Relaxed point defects in Pt3Al (Pm-3m)

Each is one defect in a periodic cell, named by the atoms that it adds and removes. Nearby atoms may have rearranged, and its site needn't be the most stable one. Unless it was free, the lattice is the bulk crystal's, which may come from another functional.

One Pt vacancy (Al12Pt35), relaxed in r2SCAN:
47
Lattice="3.8894 7.7788 3.8894 3.8894 3.8894 -7.7788 -7.7788 3.8894 3.8894" pbc="T T T"
Al 3.899 3.931 -7.725
Pt 2.003 3.91 -5.831
Pt 0.053 5.817 -5.843
Pt -1.918 5.833 -3.885
Pt 2.013 5.833 -3.92
Al 3.88 7.737 -3.943
Al 0 7.779 -3.889
Pt 5.834 9.724 -3.889
Pt -1.983 7.801 -1.956
Pt 1.891 7.771 -1.966
Pt 3.877 9.683 -1.955
Pt -1.942 3.87 -1.919
Pt 1.945 3.889 -1.945
Pt 0 5.79 -1.913
Pt 3.875 5.851 -1.915
Pt -0.053 9.74 -1.936
Pt 1.945 11.668 -1.945
Al -3.895 7.825 -0.06
Pt -2.077 9.72 -0.056
Pt -1.945 5.834 0
Pt 1.941 5.834 0.02
Al -0.007 7.787 0.002
Al 3.889 7.779 0
Pt 1.929 9.717 -0.006
Pt 5.838 9.723 -0.02
Al 0.002 11.666 0
Al 3.896 11.661 -0.008
Pt -1.812 1.948 0.056
Al 0.006 3.843 0.06
Pt 1.887 3.869 1.942
Pt -3.89 5.878 1.913
Pt -1.948 7.799 1.919
Pt 0 9.724 1.945
Pt 3.904 9.706 1.915
Pt -1.933 11.655 1.912
Pt 0.01 13.609 1.933
Pt -5.78 3.898 1.966
Pt -1.907 3.867 1.956
Pt -0.01 5.838 1.957
Pt 1.933 7.792 1.977
Pt -5.903 5.835 3.92
Pt -1.971 5.836 3.885
Al -3.896 7.786 3.898
Al -0.002 7.781 3.89
Pt -1.929 9.73 3.895
Al 0.007 11.66 3.887
Pt -3.877 9.764 5.845
